Relaxed structures: Mg2Ni3As

In Mg2Ni3As, one Ni atom in 12 was replaced by Mn, Cu or Zn. All runs used one cell of 24 atoms, in which the atoms and the lattice relaxed.

Mg2Ni3As (R-3m), relaxed in vdW-DF3-opt2 (Quantum ESPRESSO):
{"group": "R-3m", "cell": {"a": 5.013, "c": 11.235}, "sites": [["As", "3a", 0, 0, 0], ["Mg", "6c", 0, 0, 0.3752], ["Ni", "9d", 0, 0.5, 0.5]]}

Mg2Ni3As (R-3m), relaxed in r2SCAN+rVV10 (our DFT code):
{"group": "R-3m", "cell": {"a": 4.98, "c": 11.153}, "sites": [["As", "3a", 0, 0, 0], ["Mg", "6c", 0, 0, 0.3753], ["Ni", "9d", 0, 0.5, 0.5]]}

Mn substituting for Ni in Mg2Ni3As (R-3m), 1 in 12, spin-polarized, relaxed in r2SCAN (our DFT code):
{"group": "C2/m", "cell": {"a": 9.456, "b": 10.051, "c": 6.917, "beta": 94.62}, "sites": [["As", "4h", 0, 0.2495, 0.5], ["As", "4i", 0.2434, 0.5, 0.0022], ["Mg", "4i", 0.1234, 0.5, 0.3744], ["Mg", "4i", 0.1289, 0, 0.3849], ["Mg", "8j", 0.126, 0.2534, 0.1273], ["Mn", "2a", 0, 0, 0], ["Ni", "2b", 0, 0.5, 0], ["Ni", "4f", 0.25, 0.25, 0.5], ["Ni", "8j", 0.1205, 0.1261, 0.7518], ["Ni", "8j", 0.1246, 0.3754, 0.7468]]}

Mn substituting for Ni in Mg2Ni3As (R-3m), 1 in 12, spin-polarized, relaxed in PBEsol (our DFT code):
{"group": "C2/m", "cell": {"a": 9.378, "b": 10.012, "c": 6.903, "beta": 94.5}, "sites": [["As", "4h", 0, 0.2493, 0.5], ["As", "4i", 0.2468, 0.5, 0.9992], ["Mg", "4i", 0.1248, 0.5, 0.3736], ["Mg", "4i", 0.1283, 0, 0.3809], ["Mg", "8j", 0.1256, 0.2523, 0.127], ["Mn", "2a", 0, 0, 0], ["Ni", "2b", 0, 0.5, 0], ["Ni", "4f", 0.25, 0.25, 0.5], ["Ni", "8j", 0.1202, 0.1258, 0.7524], ["Ni", "8j", 0.124, 0.3753, 0.7472]]}

Mn substituting for Ni in Mg2Ni3As (R-3m), 1 in 12, spin-polarized, relaxed in r2SCAN+rVV10 (our DFT code):
{"group": "C2/m", "cell": {"a": 9.432, "b": 10.017, "c": 6.895, "beta": 94.53}, "sites": [["As", "4h", 0, 0.2495, 0.5], ["As", "4i", 0.2436, 0.5, 0.002], ["Mg", "4i", 0.1236, 0.5, 0.3745], ["Mg", "4i", 0.129, 0, 0.3848], ["Mg", "8j", 0.126, 0.2534, 0.1271], ["Mn", "2a", 0, 0, 0], ["Ni", "2b", 0, 0.5, 0], ["Ni", "4f", 0.25, 0.25, 0.5], ["Ni", "8j", 0.1206, 0.1261, 0.7518], ["Ni", "8j", 0.1245, 0.3754, 0.7469]]}

Cu substituting for Ni in Mg2Ni3As (R-3m), 1 in 12, relaxed in r2SCAN (our DFT code):
{"group": "C2/m", "cell": {"a": 9.534, "b": 9.999, "c": 6.836, "beta": 94.81}, "sites": [["As", "4h", 0, 0.249, 0.5], ["As", "4i", 0.2425, 0.5, 0.0048], ["Cu", "2a", 0, 0, 0], ["Mg", "4i", 0.1232, 0.5, 0.3766], ["Mg", "4i", 0.1269, 0, 0.3797], ["Mg", "8j", 0.1258, 0.2511, 0.1247], ["Ni", "2b", 0, 0.5, 0], ["Ni", "4f", 0.25, 0.25, 0.5], ["Ni", "8j", 0.1238, 0.125, 0.7522], ["Ni", "8j", 0.126, 0.3751, 0.7484]]}

Cu substituting for Ni in Mg2Ni3As (R-3m), 1 in 12, relaxed in PBEsol (our DFT code):
{"group": "C2/m", "cell": {"a": 9.506, "b": 9.978, "c": 6.823, "beta": 94.82}, "sites": [["As", "4h", 0, 0.2491, 0.5], ["As", "4i", 0.2432, 0.5, 0.0041], ["Cu", "2a", 0, 0, 0], ["Mg", "4i", 0.1234, 0.5, 0.3764], ["Mg", "4i", 0.1268, 0, 0.3794], ["Mg", "8j", 0.1259, 0.2511, 0.1247], ["Ni", "2b", 0, 0.5, 0], ["Ni", "4f", 0.25, 0.25, 0.5], ["Ni", "8j", 0.1238, 0.125, 0.752], ["Ni", "8j", 0.1257, 0.3751, 0.7485]]}

Cu substituting for Ni in Mg2Ni3As (R-3m), 1 in 12, relaxed in r2SCAN+rVV10 (our DFT code):
{"group": "C2/m", "cell": {"a": 9.505, "b": 9.966, "c": 6.817, "beta": 94.72}, "sites": [["As", "4h", 0, 0.2491, 0.5], ["As", "4i", 0.2428, 0.5, 0.0047], ["Cu", "2a", 0, 0, 0], ["Mg", "4i", 0.1234, 0.5, 0.3766], ["Mg", "4i", 0.1269, 0, 0.3796], ["Mg", "8j", 0.1257, 0.2511, 0.1246], ["Ni", "2b", 0, 0.5, 0], ["Ni", "4f", 0.25, 0.25, 0.5], ["Ni", "8j", 0.1238, 0.125, 0.7522], ["Ni", "8j", 0.1259, 0.3751, 0.7485]]}

Zn substituting for Ni in Mg2Ni3As (R-3m), 1 in 12, relaxed in r2SCAN (our DFT code):
{"group": "C2/m", "cell": {"a": 9.659, "b": 10.008, "c": 6.813, "beta": 94.73}, "sites": [["As", "4h", 0, 0.2484, 0.5], ["As", "4i", 0.2339, 0.5, 0.0107], ["Mg", "4i", 0.121, 0.5, 0.3778], ["Mg", "4i", 0.1292, 0, 0.3864], ["Mg", "8j", 0.1271, 0.2522, 0.1253], ["Ni", "2b", 0, 0.5, 0], ["Ni", "4f", 0.25, 0.25, 0.5], ["Ni", "8j", 0.1208, 0.1253, 0.7556], ["Ni", "8j", 0.127, 0.3756, 0.7461], ["Zn", "2a", 0, 0, 0]]}

Zn substituting for Ni in Mg2Ni3As (R-3m), 1 in 12, relaxed in PBEsol (our DFT code):
{"group": "C2/m", "cell": {"a": 9.627, "b": 9.989, "c": 6.799, "beta": 94.72}, "sites": [["As", "4h", 0, 0.2485, 0.5], ["As", "4i", 0.2349, 0.5, 0.0094], ["Mg", "4i", 0.1211, 0.5, 0.3775], ["Mg", "4i", 0.1293, 0, 0.3858], ["Mg", "8j", 0.1272, 0.2523, 0.1254], ["Ni", "2b", 0, 0.5, 0], ["Ni", "4f", 0.25, 0.25, 0.5], ["Ni", "8j", 0.1209, 0.1253, 0.7553], ["Ni", "8j", 0.1266, 0.3755, 0.7463], ["Zn", "2a", 0, 0, 0]]}

Zn substituting for Ni in Mg2Ni3As (R-3m), 1 in 12, relaxed in vdW-DF3-opt2 (Quantum ESPRESSO):
{"group": "C2/m", "cell": {"a": 9.709, "b": 10.045, "c": 6.831, "beta": 94.68}, "sites": [["As", "4h", 0, 0.2486, 0.5], ["As", "4i", 0.2342, 0.5, 0.0114], ["Mg", "4i", 0.1205, 0.5, 0.378], ["Mg", "4i", 0.1297, 0, 0.3868], ["Mg", "8j", 0.1272, 0.2521, 0.1252], ["Ni", "2b", 0, 0.5, 0], ["Ni", "4f", 0.25, 0.25, 0.5], ["Ni", "8j", 0.12, 0.1256, 0.756], ["Ni", "8j", 0.1274, 0.3758, 0.746], ["Zn", "2a", 0, 0, 0]]}

Zn substituting for Ni in Mg2Ni3As (R-3m), 1 in 12, relaxed in r2SCAN+rVV10 (our DFT code):
{"group": "C2/m", "cell": {"a": 9.628, "b": 9.976, "c": 6.794, "beta": 94.63}, "sites": [["As", "4h", 0, 0.2484, 0.5], ["As", "4i", 0.2343, 0.5, 0.0104], ["Mg", "4i", 0.1213, 0.5, 0.3779], ["Mg", "4i", 0.1292, 0, 0.3861], ["Mg", "8j", 0.1269, 0.2522, 0.1253], ["Ni", "2b", 0, 0.5, 0], ["Ni", "4f", 0.25, 0.25, 0.5], ["Ni", "8j", 0.121, 0.1254, 0.7554], ["Ni", "8j", 0.1268, 0.3756, 0.7463], ["Zn", "2a", 0, 0, 0]]}
